Relaxed structures from a DFT study of a Si dangling bond (backed by two N and one O) near the interface of Si2N2O on Si(001)

They can include metastable forms and reference structures, such as a clean host or a free molecule. Learned potentials proposed many of the starting structures, and made any amorphous part.

A periodic cell (H15N100O50Si322, charge +1), relaxed in HSE06:
487
Lattice="11.5491 11.5491 0 -11.5491 11.5491 0 -0.0578 0.2343 28.0609" pbc="T T T"
O 7.339 7.436 0.058
O -4.213 7.49 0.104
N -0.223 0.223 0.17
N -0.223 11.771 0.18
N -8.045 14.872 0.375
N 3.506 14.87 0.377
Si -2.046 3.908 0.733
Si -5.013 11.492 0.692
Si 6.545 11.491 0.678
Si -2.046 15.456 0.729
Si 5.892 7.615 0.844
Si -5.675 7.633 0.869
Si 1.36 7.757 0.912
Si -10.17 11.874 0.898
Si 1.385 11.872 0.904
Si 5.104 15.238 0.945
Si 1.355 19.304 0.911
Si -1.076 7.801 1.016
Si -1.846 11.644 0.999
Si 9.703 11.647 0.984
Si -6.451 15.236 0.952
Si -1.081 19.345 1.008
Si 2.079 4.015 1.15
Si 2.083 15.562 1.152
Si -9.657 9.799 2.042
Si 1.896 9.797 2.046
Si -1.928 5.863 2.099
Si -5.593 9.644 2.107
Si 5.968 9.634 2.085
Si -5.736 13.353 2.134
Si 5.818 13.352 2.126
Si -1.929 17.41 2.098
Si 5.583 5.71 2.195
Si 5.583 17.259 2.196
Si -2.018 2.057 2.258
Si -1.793 9.672 2.267
Si -2.019 13.609 2.26
Si -1.793 21.223 2.255
Si 1.672 2.078 2.418
Si 1.919 5.976 2.372
Si 1.675 13.627 2.42
Si 1.918 17.524 2.372
Si -7.656 9.756 3.383
Si 3.904 9.751 3.373
Si -3.909 5.813 3.457
Si -7.747 13.46 3.496
Si 3.809 13.461 3.493
Si -3.91 17.36 3.456
Si -0.075 5.772 3.607
Si -3.767 9.616 3.577
Si 7.784 9.614 3.568
Si 0.094 9.743 3.625
Si -3.92 13.538 3.604
Si 7.631 13.538 3.601
Si -0.075 17.319 3.607
Si 0.09 21.291 3.619
Si -0.188 2.039 3.75
Si 3.824 5.93 3.696
Si 3.823 17.477 3.696
Si -0.186 13.589 3.751
Si -3.877 3.937 4.905
Si -3.869 7.703 4.92
Si -0.017 7.762 4.923
Si -7.686 7.896 4.92
Si 3.865 7.898 4.918
Si -7.724 11.589 4.893
Si -3.85 11.579 4.917
Si 3.83 11.586 4.886
Si 7.699 11.577 4.911
Si -7.717 15.429 4.871
Si 3.833 15.428 4.871
Si -3.878 15.486 4.906
Si -3.868 19.252 4.916
Si -0.018 19.311 4.92
Si -0.037 0.07 5.015
Si -0.035 11.622 5.018
Si -0.071 3.944 5.056
Si -0.071 15.493 5.057
Si -2.006 3.936 6.342
Si 1.93 3.893 6.274
Si -1.946 7.749 6.301
Si -5.783 7.802 6.303
Si 1.923 7.785 6.275
Si 5.767 7.802 6.301
Si -9.627 11.618 6.3
Si -5.793 11.609 6.258
Si -1.97 11.594 6.338
Si 1.928 11.618 6.297
Si 5.758 11.608 6.256
Si 9.578 11.593 6.335
Si 1.931 15.442 6.275
Si -5.808 15.485 6.252
Si -2.006 15.486 6.342
Si 5.743 15.485 6.252
Si -1.947 19.298 6.299
Si 1.921 19.333 6.275
Si 1.939 5.826 7.614
Si 5.734 5.842 7.638
Si -5.789 13.558 7.611
Si 5.761 13.557 7.61
Si 1.939 17.375 7.614
Si 5.734 17.39 7.639
Si -1.963 5.841 7.693
Si -5.788 9.723 7.666
Si -1.973 9.675 7.687
Si 1.898 9.698 7.657
Si 5.762 9.724 7.665
Si 9.576 9.675 7.686
Si -9.627 13.544 7.653
Si -1.967 13.544 7.668
Si 1.924 13.543 7.652
Si 9.581 13.543 7.666
Si -1.963 17.391 7.692
Si 1.896 21.246 7.658
Si -0.019 2.001 8.995
Si -3.901 5.834 9.028
Si 0.01 5.801 8.982
Si 3.823 5.819 9.013
Si -7.722 9.716 9.02
Si -0.02 9.691 9.02
Si 3.829 9.717 9.018
Si -0.017 13.55 8.995
Si -7.703 13.573 8.993
Si -3.892 13.556 9.013
Si 3.848 13.572 8.993
Si 7.657 13.555 9.013
Si -3.9 17.385 9.027
Si 0.01 17.35 8.982
Si 3.822 17.368 9.015
Si -0.021 21.24 9.021
Si -3.892 9.721 9.054
Si 7.657 9.722 9.054
Si 0.005 7.723 10.32
Si 3.826 7.757 10.329
Si 0.006 19.272 10.321
Si 3.825 19.306 10.332
Si -0.018 0.094 10.362
Si -0.006 3.9 10.397
Si -3.905 7.766 10.359
Si 7.645 7.767 10.358
Si -0.017 11.644 10.362
Si -7.713 11.677 10.365
Si -3.89 11.669 10.406
Si 3.838 11.676 10.365
Si 7.66 11.669 10.407
Si -0.005 15.449 10.396
Si -7.733 15.455 10.415
Si -3.888 15.453 10.411
Si 3.817 15.455 10.415
Si 7.661 15.452 10.412
Si -1.935 7.729 11.633
Si -1.934 19.28 11.634
Si -5.829 7.731 11.706
Si 5.72 7.732 11.704
Si 1.918 7.76 11.689
Si -9.637 11.715 11.719
Si -1.935 11.657 11.723
Si 1.913 11.715 11.719
Si 9.614 11.657 11.725
Si 1.918 19.31 11.693
Si -1.937 3.894 11.761
Si 1.893 3.9 11.812
Si -5.822 11.68 11.769
Si 5.728 11.68 11.771
Si -5.816 15.435 11.786
Si -1.937 15.445 11.759
Si 1.894 15.45 11.812
Si 5.733 15.433 11.788
Si -9.642 9.745 12.95
Si -1.922 9.657 12.942
Si 1.91 9.743 12.947
Si -1.921 21.207 12.945
Si -5.853 9.682 12.986
Si 5.697 9.681 12.986
Si -1.973 5.861 13.056
Si 1.92 5.874 13.11
Si -5.805 17.371 13.107
Si -1.973 17.412 13.055
Si 1.921 17.422 13.113
Si 5.745 17.37 13.109
Si -1.892 1.983 13.175
Si -1.892 13.534 13.171
Si -5.831 13.563 13.248
Si -9.663 13.547 13.257
Si 1.891 13.547 13.257
Si 5.721 13.563 13.251
Si -3.878 9.549 14.199
Si 7.671 9.548 14.201
Si -7.776 9.701 14.335
Si 3.774 9.701 14.335
Si 0.004 9.823 14.269
Si 0.004 21.381 14.276
Si -0.055 5.993 14.386
Si -0.057 17.546 14.387
Si -3.875 5.781 14.458
Si 3.85 5.809 14.5
Si -3.817 13.495 14.515
Si 7.733 13.492 14.521
Si -3.876 17.338 14.457
Si 3.851 17.355 14.504
Si -0.033 2.043 14.688
Si -7.761 13.536 14.698
Si 3.79 13.538 14.703
Si -0.032 13.591 14.682
Si -3.888 11.376 15.587
Si 7.662 11.371 15.589
Si -3.948 7.755 15.721
Si 3.775 7.809 15.717
Si -0.019 8.001 15.662
Si -3.947 19.306 15.728
Si 3.775 19.358 15.717
Si -0.019 19.555 15.663
Si 0 4.194 15.848
Si 0.004 15.74 15.844
Si -3.735 3.896 15.892
Si -7.754 11.446 15.905
Si 3.801 11.444 15.904
Si -0.098 11.492 15.928
Si -3.735 15.449 15.885
Si -0.106 23.047 15.941
Si 3.799 4.007 16.069
Si 3.811 15.556 16.078
Si -1.995 8.224 16.9
Si -5.702 10.688 16.881
Si 5.848 10.693 16.89
Si -1.992 19.783 16.903
Si -5.893 8.173 17.049
Si 1.853 7.87 17.08
Si 5.653 8.184 17.052
Si -2.168 11.105 17.137
Si 1.854 19.423 17.08
Si 9.37 11.126 17.16
Si -5.661 15.229 17.203
Si 5.899 15.217 17.224
Si -1.822 4.432 17.308
Si 1.799 4.647 17.323
Si -9.716 11.112 17.264
Si 1.836 11.106 17.255
Si -1.822 15.987 17.299
Si 1.804 16.201 17.316
N 1.686 6.308 18.027
N 1.907 9.451 17.981
N -2.446 9.597 18.04
N 9.104 9.597 18.044
O -2.216 12.541 18.01
O 9.291 12.553 18.007
N 1.69 17.857 18.024
N 1.911 21.001 17.983
H -1.501 3.366 18.277
N -5.466 13.75 18.264
N 6.09 13.743 18.259
H -1.522 14.912 18.274
O -6.212 7.263 18.419
O 5.319 7.271 18.423
O 1.51 3.506 18.488
Si -1.782 6.593 18.458
O 1.495 15.058 18.481
Si -1.775 18.146 18.454
N -9.601 12.217 18.613
N 1.944 12.214 18.605
N -5.264 16.247 18.612
N 6.32 16.238 18.621
Si -5.413 12.045 18.711
Si 6.161 12.045 18.723
N -3.284 7.172 19.096
N -3.283 18.716 19.081
Si 1.737 2.216 19.427
Si 5.488 5.989 19.417
Si -2.714 13.003 19.445
Si 1.752 13.765 19.4
Si 5.517 17.526 19.414
Si -3.243 8.864 19.467
Si 8.307 8.861 19.469
Si 8.854 13.002 19.489
Si -4.964 14.832 19.498
Si 6.653 14.807 19.5
N -0.529 7.058 19.636
N -6.692 11.219 19.606
N 4.864 11.215 19.603
N -0.524 18.586 19.643
Si 1.112 6.56 19.677
Si 1.664 9.457 19.684
Si -8.235 11.897 19.721
Si 3.325 11.894 19.712
Si 1.123 18.105 19.677
Si 1.663 21.002 19.685
H -3.636 6.694 19.919
O -4.72 9.422 19.936
O 6.823 9.391 19.935
N 7.498 12.027 19.876
N -4.064 12.063 19.88
H -3.647 18.24 19.899
N 4.103 5.141 20.006
O 0.09 9.666 20.039
N -8.166 13.607 19.982
N 3.378 13.606 19.968
N -3.339 14.606 19.954
N 8.251 14.56 19.965
N 4.124 16.683 19.988
O 0.089 21.196 20.034
N 2.107 7.912 20.338
N 2.114 19.456 20.337
O 10.126 12.712 20.448
O -1.502 12.822 20.512
N -9.018 10.623 20.613
N 2.53 10.631 20.608
Si -0.698 8.409 20.715
Si -6.046 10.011 20.743
Si 5.519 10.016 20.749
Si -7.44 14.977 20.682
Si 4.136 14.969 20.656
Si -0.699 19.944 20.717
N 1.331 5.318 20.781
O -5.278 6.482 20.826
O 5.722 14.668 20.839
N 1.362 16.862 20.778
O -5.272 18.011 20.821
N 0.808 2.493 20.936
N -2.312 8.828 20.931
N 0.817 14.063 20.933
O -5.831 14.708 20.873
N -2.316 20.344 20.935
Si 2.984 5.485 21.244
Si 3.021 17.032 21.233
N -6.817 8.594 21.431
N 4.734 8.588 21.43
Si -0.703 2.063 21.591
Si -4.088 11.859 21.587
Si 7.494 11.883 21.592
Si -0.636 13.625 21.637
Si -2.986 14.543 21.578
Si -3.112 3.256 21.68
O -1.503 3.488 21.785
Si 1.329 3.907 21.79
Si 3.078 8.137 21.803
O -1.524 15.075 21.845
Si 1.379 15.465 21.795
Si 3.078 19.684 21.804
N 3.046 3.894 21.885
N 3.085 15.438 21.878
N -5.542 11.137 21.996
N 6.025 11.136 21.993
H -3.851 4.429 22.126
Si 5.907 7.441 22.098
Si -5.638 7.453 22.106
O -0.042 8.184 22.186
O -0.033 19.723 22.184
Si -9.137 10.774 22.287
Si 2.425 10.784 22.283
N -2.837 11.009 22.334
N 8.706 10.971 22.344
N 3.052 6.592 22.515
Si -2.861 9.304 22.475
Si 8.684 9.287 22.478
N -3.562 13.324 22.537
N 8.042 13.312 22.485
N 3.075 18.135 22.509
N 7.181 8.439 22.75
N -4.373 8.484 22.738
O -7.948 11.723 22.739
O 3.613 11.728 22.737
O -10.475 11.435 22.841
O 1.08 11.458 22.83
N -8.968 9.253 22.988
N 2.58 9.262 22.982
N -0.8 1.419 23.212
Si -6.436 11.873 23.24
Si 5.135 11.876 23.229
N -0.796 12.974 23.23
N 0.792 4.264 23.436
N 5.375 6.36 23.442
Si -2.397 12.244 23.448
Si 9.137 12.261 23.408
N -6.4 13.586 23.392
N 5.167 13.587 23.394
H 6.045 14.084 23.421
N 0.808 15.8 23.429
N -6.161 6.397 23.47
H -5.524 14.073 23.507
H 6.814 8.749 23.648
H -4.731 8.779 23.645
Si -0.459 8.073 23.747
Si -0.465 19.604 23.742
O -3.614 17.455 23.795
Si 0.805 1.091 23.893
O -3.606 6.06 23.877
N -1.814 9.149 23.905
Si 0.84 12.636 23.917
N -1.032 18.023 23.924
N -1.819 20.666 23.911
Si 3.767 5.974 23.986
N -1.03 6.505 23.963
N -9.366 13.689 23.966
N 2.201 13.69 23.973
Si 3.781 17.532 23.99
Si -7.701 14.156 24.315
Si 3.876 14.164 24.315
N 3.481 4.32 24.448
Si -0.243 5.102 24.427
N 3.494 15.875 24.447
Si -0.228 16.64 24.421
Si -5.023 5.975 24.626
Si 2.184 9.351 24.64
Si -5.026 17.486 24.583
Si 2.169 20.89 24.643
Si 1.873 3.697 24.686
Si 1.891 15.248 24.694
Si -2.35 5.939 24.844
N 0.869 8.212 24.844
N -6.143 11.357 24.829
N 5.409 11.361 24.824
Si -2.358 17.441 24.783
N 0.865 19.735 24.838
H -9.832 10.668 24.938
H 1.754 10.688 24.923
N -3.029 11.569 24.918
N 8.529 11.571 24.909
N -1.68 4.357 25.031
N -1.661 15.875 25.012
H -6.349 10.418 25.138
H 5.211 10.42 25.132
Si -2.342 10.032 25.289
Si 9.212 10.037 25.278
O -5.029 16.016 25.26
O 6.548 16.035 25.257
N 3.204 6.804 25.394
N 3.209 18.35 25.401
O -10.987 12.261 25.452
O 0.562 12.256 25.463
O 6.456 7.13 25.692
O -8.127 9.306 25.745
O 3.431 9.309 25.744
O -5.119 7.131 25.773
N 0.706 17.044 25.849
N 0.696 5.509 25.859
Si 1.511 6.978 25.869
Si 1.515 18.518 25.869
N -7.428 13.626 25.977
N 4.129 13.629 25.977
O -3.466 9.187 26.107
O 8.096 9.184 26.109
Si -6.136 12.528 26.084
Si 5.424 12.532 26.074
N -4.686 13.503 26.147
N 6.869 13.509 26.144
O -2.658 18.208 26.18
N 1.632 3.232 26.348
O -2.649 6.682 26.257
O -1.14 10.492 26.285
N -1.755 13.281 26.329
N 9.796 13.29 26.329
O -1.132 22.039 26.278
Si -3.294 12.533 26.397
Si 8.261 12.532 26.375
N 1.639 14.774 26.35
Si -1.786 3.434 26.46
Si 10.976 12.026 26.546
Si -1.781 14.977 26.454
Si -3.858 7.708 26.614
Si 3.537 7.951 26.648
Si -0.574 12.022 26.561
Si -4.674 15.166 26.622
Si 6.881 15.171 26.617
Si -3.849 19.244 26.568
Si 3.534 19.502 26.655
Si -8.612 13.978 27.16
Si 2.947 13.973 27.163
Si 0.802 4.414 27.266
Si 0.806 15.955 27.266
N -3.173 3.878 27.381
N 1.98 7.662 27.389
N -3.171 15.425 27.369
N 1.974 19.204 27.39
O -6.099 11.67 27.473
O 5.453 11.673 27.465
O -5.75 15.762 27.622
O 5.792 15.766 27.608
N -0.759 3.992 27.703
O -6.853 8.028 27.738
O 4.714 8.008 27.713
H -1.543 8.173 27.667
N -0.758 15.537 27.697
H -1.55 19.688 27.656
O -9.144 12.558 27.8
O 2.407 12.555 27.801
N -3.41 11.841 28.021
N 8.144 11.841 28.008

A periodic cell (H15N100O50Si322, net moment 1 μB), relaxed in HSE06:
487
Lattice="11.5491 11.5491 0 -11.5491 11.5491 0 -0.0578 0.2343 28.0609" pbc="T T T"
O -4.208 7.487 0.097
O 7.341 7.466 0.077
N -0.222 0.225 0.167
N -0.221 11.773 0.169
N -8.043 14.872 0.373
N 3.506 14.873 0.373
Si -2.044 3.908 0.73
Si -5.007 11.495 0.679
Si 6.544 11.495 0.676
Si -2.044 15.458 0.728
Si -5.668 7.632 0.861
Si 5.887 7.624 0.852
Si 1.362 7.759 0.909
Si -10.169 11.877 0.894
Si 1.382 11.878 0.895
Si -6.449 15.238 0.946
Si 5.102 15.239 0.944
Si 1.359 19.308 0.909
Si -1.074 7.803 1.015
Si -1.844 11.648 0.983
Si 9.704 11.649 0.981
Si -1.077 19.35 1.011
Si 2.081 4.016 1.145
Si 2.081 15.565 1.145
Si -9.656 9.802 2.041
Si 1.895 9.802 2.041
Si -1.926 5.864 2.097
Si -5.589 9.647 2.097
Si 5.964 9.642 2.089
Si -5.733 13.354 2.128
Si 5.817 13.354 2.126
Si -1.926 17.412 2.096
Si 5.585 5.711 2.193
Si 5.585 17.261 2.194
Si -2.017 2.058 2.256
Si -1.791 9.679 2.26
Si -2.018 13.608 2.256
Si -1.792 21.227 2.256
Si 1.674 2.081 2.415
Si 1.921 5.976 2.369
Si 1.675 13.63 2.415
Si 1.92 17.526 2.369
Si -7.653 9.758 3.379
Si 3.901 9.756 3.375
Si -3.908 5.813 3.455
Si -7.744 13.461 3.492
Si 3.807 13.462 3.491
Si -3.907 17.362 3.455
Si -0.073 5.773 3.606
Si -3.766 9.618 3.571
Si 7.784 9.617 3.568
Si 0.094 9.746 3.621
Si -3.918 13.539 3.6
Si 7.631 13.539 3.599
Si -0.073 17.322 3.605
Si 0.092 21.294 3.619
Si -0.186 2.04 3.748
Si 3.825 5.93 3.694
Si -0.186 13.59 3.747
Si 3.825 17.479 3.694
Si -3.877 3.938 4.904
Si -3.868 7.705 4.916
Si -0.016 7.764 4.92
Si -7.685 7.898 4.917
Si 3.865 7.899 4.917
Si -7.722 11.591 4.89
Si -3.85 11.58 4.914
Si 3.829 11.589 4.887
Si 7.699 11.579 4.912
Si -7.716 15.429 4.87
Si 3.833 15.429 4.87
Si -3.877 15.487 4.904
Si -3.867 19.254 4.915
Si -0.017 19.313 4.92
Si -0.036 0.073 5.015
Si -0.035 11.623 5.016
Si -0.07 3.945 5.055
Si -0.07 15.494 5.054
Si -2.005 3.937 6.341
Si 1.931 3.894 6.274
Si -5.782 7.803 6.301
Si -1.946 7.75 6.299
Si 1.923 7.786 6.274
Si 5.767 7.803 6.3
Si -9.625 11.619 6.299
Si -5.792 11.61 6.257
Si -1.97 11.595 6.336
Si 1.927 11.619 6.298
Si 5.757 11.61 6.256
Si 9.579 11.594 6.336
Si 1.931 15.443 6.274
Si -5.806 15.486 6.251
Si -2.005 15.486 6.341
Si 5.743 15.486 6.251
Si -1.946 19.299 6.299
Si 1.922 19.335 6.274
Si 1.939 5.827 7.613
Si 5.734 5.842 7.638
Si -5.789 13.558 7.611
Si 5.761 13.558 7.61
Si 1.939 17.376 7.613
Si 5.734 17.391 7.638
Si -1.963 5.842 7.692
Si -5.788 9.724 7.665
Si -1.973 9.676 7.687
Si 1.898 9.698 7.658
Si 5.761 9.724 7.665
Si 9.576 9.676 7.686
Si -9.627 13.545 7.654
Si -1.967 13.544 7.668
Si 1.924 13.545 7.653
Si 9.581 13.544 7.667
Si -1.963 17.391 7.692
Si 1.897 21.247 7.658
Si -0.019 2.001 8.997
Si -3.9 5.835 9.028
Si 0.01 5.801 8.983
Si 3.822 5.819 9.014
Si -7.721 9.717 9.02
Si -0.02 9.691 9.021
Si 3.828 9.717 9.02
Si -7.702 13.573 8.994
Si -3.892 13.556 9.014
Si -0.018 13.55 8.996
Si 3.848 13.573 8.994
Si 7.657 13.556 9.014
Si -3.9 17.384 9.028
Si 0.01 17.35 8.983
Si 3.822 17.369 9.014
Si -0.021 21.24 9.021
Si -3.892 9.722 9.054
Si 7.657 9.722 9.054
Si 0.005 7.723 10.322
Si 3.825 7.757 10.331
Si 0.005 19.272 10.322
Si 3.825 19.306 10.332
Si -0.018 0.094 10.364
Si -0.006 3.9 10.398
Si -3.905 7.766 10.359
Si 7.644 7.766 10.359
Si -0.018 11.644 10.363
Si -7.713 11.677 10.366
Si -3.89 11.669 10.408
Si 3.837 11.677 10.366
Si 7.659 11.668 10.408
Si -0.006 15.449 10.398
Si -7.733 15.455 10.416
Si -3.888 15.452 10.413
Si 3.816 15.455 10.416
Si 7.661 15.452 10.413
Si -1.935 7.73 11.635
Si -1.935 19.278 11.635
Si -5.829 7.73 11.707
Si 5.719 7.73 11.706
Si 1.917 7.761 11.693
Si -9.637 11.715 11.721
Si -1.936 11.656 11.726
Si 1.912 11.715 11.721
Si 9.614 11.656 11.726
Si 1.917 19.31 11.693
Si -1.938 3.894 11.762
Si 1.893 3.9 11.814
Si -5.822 11.68 11.772
Si 5.727 11.679 11.772
Si -5.817 15.433 11.79
Si -1.938 15.443 11.762
Si 1.894 15.449 11.814
Si 5.733 15.434 11.79
Si -1.923 9.657 12.946
Si -1.923 21.205 12.946
Si -9.642 9.744 12.952
Si -5.853 9.68 12.988
Si 1.906 9.744 12.951
Si 5.695 9.68 12.987
Si -1.974 5.862 13.057
Si 1.92 5.873 13.113
Si -5.805 17.369 13.111
Si -1.974 17.41 13.058
Si 1.921 17.423 13.114
Si 5.744 17.37 13.111
Si -1.894 1.983 13.176
Si -1.894 13.532 13.177
Si -9.662 13.546 13.261
Si 1.888 13.546 13.26
Si -5.831 13.562 13.252
Si 5.719 13.562 13.252
Si -3.88 9.548 14.203
Si 7.669 9.546 14.202
Si -7.776 9.7 14.337
Si 3.771 9.699 14.337
Si 0 9.83 14.277
Si 0.001 21.378 14.277
Si -0.056 5.995 14.388
Si -0.056 17.544 14.388
Si -3.876 5.783 14.462
Si 3.85 5.804 14.506
Si -3.819 13.492 14.523
Si 7.731 13.492 14.522
Si -3.876 17.331 14.463
Si 3.851 17.354 14.506
Si -0.034 2.041 14.689
Si -7.761 13.535 14.705
Si 3.788 13.535 14.705
Si -0.034 13.591 14.688
Si -3.89 11.371 15.592
Si 7.658 11.37 15.59
Si -3.948 7.756 15.727
Si 3.774 7.807 15.718
Si -0.022 8.003 15.664
Si -3.949 19.303 15.727
Si 3.776 19.356 15.719
Si -0.021 19.551 15.665
Si 0 4.193 15.847
Si 0 15.742 15.847
Si -3.738 3.896 15.894
Si -7.752 11.441 15.909
Si 3.795 11.44 15.908
Si -0.109 11.496 15.941
Si -3.739 15.445 15.896
Si -0.109 23.044 15.941
Si 3.807 4.004 16.08
Si 3.807 15.553 16.08
Si -1.995 8.232 16.905
Si -5.703 10.692 16.896
Si 5.845 10.689 16.892
Si -1.995 19.778 16.905
Si 1.851 7.867 17.082
Si -5.895 8.177 17.056
Si 5.652 8.177 17.054
Si 1.852 19.416 17.082
Si -2.183 11.128 17.164
Si 9.366 11.123 17.161
Si -5.656 15.217 17.229
Si 5.894 15.215 17.226
Si -1.824 4.433 17.306
Si 1.799 4.643 17.323
Si -9.718 11.105 17.262
Si 1.829 11.105 17.262
Si -1.823 15.981 17.306
Si 1.799 16.192 17.323
N 1.685 6.303 18.024
N 1.906 9.446 17.981
N -2.448 9.598 18.043
N 9.101 9.595 18.043
O -2.26 12.555 18.011
O 9.287 12.552 18.005
N 1.687 17.852 18.024
N 1.907 20.995 17.981
H -1.504 3.363 18.272
N -5.463 13.747 18.266
N 6.086 13.741 18.259
H -1.502 14.909 18.271
O -6.221 7.256 18.417
O 5.323 7.259 18.416
O 1.498 3.498 18.48
Si -1.781 6.593 18.457
O 1.497 15.047 18.48
Si -1.778 18.14 18.457
N -9.608 12.208 18.608
N 1.938 12.207 18.609
N -5.247 16.239 18.622
N 6.307 16.235 18.622
Si 6.156 12.044 18.725
Si -5.392 12.05 18.728
N -3.287 7.168 19.086
N -3.285 18.713 19.084
Si 1.733 2.208 19.421
Si 5.498 5.976 19.416
Si 1.73 13.756 19.422
Si 5.503 17.522 19.418
Si -3.244 8.861 19.471
Si 8.304 8.857 19.471
Si -2.7 13.017 19.49
Si 8.848 13.005 19.486
Si -4.908 14.816 19.511
Si 6.642 14.806 19.503
N -0.529 7.046 19.637
N -6.687 11.217 19.606
N 4.86 11.214 19.603
N -0.526 18.594 19.637
Si 1.114 6.555 19.678
Si 1.661 9.452 19.686
Si -8.229 11.893 19.713
Si 3.318 11.891 19.712
Si 1.118 18.104 19.678
Si 1.663 21.002 19.685
H -3.644 6.689 19.906
O -4.726 9.401 19.928
O 6.821 9.393 19.929
N -4.053 12.041 19.879
N 7.495 12.029 19.875
H -3.644 18.232 19.902
N 4.105 5.135 19.993
O 0.087 9.651 20.035
N -8.176 13.602 19.968
N 3.371 13.599 19.968
N -3.306 14.578 19.969
N 8.243 14.562 19.963
N 4.111 16.68 19.992
O 0.088 21.199 20.034
N 2.109 7.906 20.336
N 2.112 19.456 20.336
O -1.429 12.729 20.449
O 10.122 12.717 20.443
N -9.017 10.624 20.609
N 2.53 10.623 20.609
Si -0.701 8.399 20.717
Si 5.517 10.014 20.749
Si -7.433 14.968 20.66
Si 4.119 14.963 20.658
Si -0.7 19.947 20.716
N 1.339 5.312 20.779
O -5.284 6.476 20.824
Si -6.03 10.019 20.751
O -5.841 14.679 20.848
O 5.709 14.666 20.84
N 1.345 16.862 20.78
O -5.282 18.022 20.82
N 0.807 2.491 20.933
N -2.316 8.803 20.935
N 0.805 14.044 20.935
N -2.316 20.347 20.934
Si 2.995 5.476 21.238
Si 3.002 17.023 21.237
N -6.816 8.597 21.432
N 4.732 8.591 21.431
Si -0.703 2.065 21.588
Si -4.055 11.891 21.593
Si 7.493 11.885 21.591
Si -0.707 13.626 21.593
Si -3.115 3.258 21.678
Si -3.126 14.832 21.697
O -1.505 3.49 21.782
Si 1.339 3.9 21.786
Si 3.08 8.132 21.802
O -1.506 15.056 21.785
Si 1.345 15.451 21.787
Si 3.082 19.682 21.8
N 3.056 3.883 21.875
N 3.061 15.43 21.874
N -5.521 11.142 21.993
N 6.026 11.137 21.991
H -3.855 4.43 22.123
Si 5.908 7.444 22.099
Si -5.641 7.452 22.103
O -0.037 8.177 22.185
O -0.036 19.727 22.184
Si -9.125 10.774 22.284
Si 2.422 10.776 22.284
N -2.836 10.984 22.341
N 8.708 10.975 22.341
N 3.061 6.584 22.51
Si -2.863 9.299 22.476
Si 8.684 9.291 22.476
N -3.505 13.319 22.491
N 8.042 13.314 22.484
N 3.071 18.133 22.508
N -4.378 8.476 22.737
N 7.174 8.461 22.74
O -7.934 11.716 22.74
O 3.614 11.718 22.738
O -10.466 11.434 22.838
O 1.081 11.437 22.839
N -8.967 9.251 22.984
N 2.583 9.253 22.984
N -0.796 1.418 23.208
Si -6.415 11.874 23.23
Si 5.134 11.872 23.227
N -0.795 12.976 23.212
N 0.798 4.259 23.434
Si -2.405 12.268 23.411
Si 9.14 12.264 23.404
N -6.385 13.584 23.393
N 5.166 13.582 23.391
H -5.514 14.092 23.405
H 6.042 14.084 23.412
N 0.807 15.811 23.435
N -6.164 6.393 23.468
N 5.379 6.38 23.456
H -4.76 8.813 23.62
H 6.795 8.79 23.627
Si -0.459 8.069 23.745
Si -0.461 19.612 23.743
O -3.607 17.545 23.836
Si 0.813 1.089 23.887
O -3.604 6.053 23.873
N -1.817 9.13 23.91
Si 0.815 12.642 23.888
N -1.026 18.038 23.942
N -1.818 20.673 23.91
Si 3.773 5.975 23.985
N -1.025 6.496 23.955
N -9.356 13.683 23.963
N 2.197 13.684 23.964
Si 3.777 17.526 23.987
Si -7.684 14.158 24.305
Si 3.869 14.158 24.304
N 3.488 4.319 24.441
Si -0.238 5.096 24.425
N 3.494 15.869 24.44
Si -0.233 16.644 24.424
Si -5.023 5.979 24.621
Si 2.182 9.349 24.64
Si -5.022 17.509 24.599
Si 2.179 20.895 24.639
Si 1.884 3.689 24.677
Si 1.89 15.239 24.677
Si -2.347 5.938 24.837
N 0.87 8.206 24.843
N -6.138 11.359 24.826
N 5.411 11.359 24.824
Si -2.351 17.469 24.81
N 0.869 19.75 24.84
H -9.804 10.678 24.936
H 1.75 10.683 24.937
N -3.019 11.576 24.909
N 8.53 11.575 24.906
N -1.678 4.354 25.03
N -1.67 15.893 25.024
H -6.355 10.423 25.137
H 5.201 10.421 25.136
Si -2.338 10.042 25.278
Si 9.21 10.04 25.276
O -5.013 16.032 25.261
O 6.547 16.04 25.26
N 3.204 6.795 25.399
O -10.988 12.262 25.447
O 0.562 12.264 25.448
N 3.205 18.344 25.401
O 6.444 7.134 25.732
O -8.115 9.302 25.741
O 3.436 9.302 25.742
O -5.114 7.138 25.767
N 0.689 5.512 25.863
Si 1.51 6.976 25.868
N 0.688 17.063 25.863
Si 1.51 18.525 25.869
N -7.424 13.629 25.973
N 4.127 13.63 25.972
O -3.458 9.196 26.111
O 8.091 9.192 26.109
Si -6.128 12.534 26.073
Si 5.422 12.534 26.07
N -4.681 13.509 26.149
N 6.869 13.511 26.144
O -2.645 6.684 26.249
O -2.649 18.225 26.217
N 1.637 3.235 26.343
O -1.133 10.493 26.28
N -1.753 13.289 26.335
N 9.796 13.291 26.331
N 1.64 14.786 26.342
O -1.135 22.042 26.279
Si -3.289 12.533 26.376
Si 8.261 12.534 26.372
Si -1.784 3.435 26.458
Si -0.571 12.027 26.543
Si 10.976 12.027 26.542
Si -1.782 14.982 26.456
Si -3.851 7.716 26.604
Si 3.538 7.947 26.647
Si -4.668 15.172 26.616
Si 6.882 15.174 26.615
Si -3.851 19.256 26.584
Si 3.537 19.498 26.65
Si -8.607 13.979 27.153
Si 2.945 13.98 27.152
Si 0.803 4.413 27.26
Si 0.804 15.963 27.259
N -3.171 3.88 27.38
N 1.979 7.662 27.389
N -3.17 15.431 27.376
N 1.978 19.212 27.39
O -6.098 11.677 27.467
O 5.453 11.677 27.464
O -5.75 15.765 27.616
O 5.796 15.766 27.611
N -0.756 3.988 27.703
O -6.851 8.019 27.735
O 4.704 8.012 27.727
H -1.54 8.17 27.665
N -0.756 15.536 27.702
H -1.544 19.706 27.66
O -9.144 12.562 27.797
O 2.406 12.563 27.796
N -3.407 11.842 28.011
N 8.143 11.844 28.008
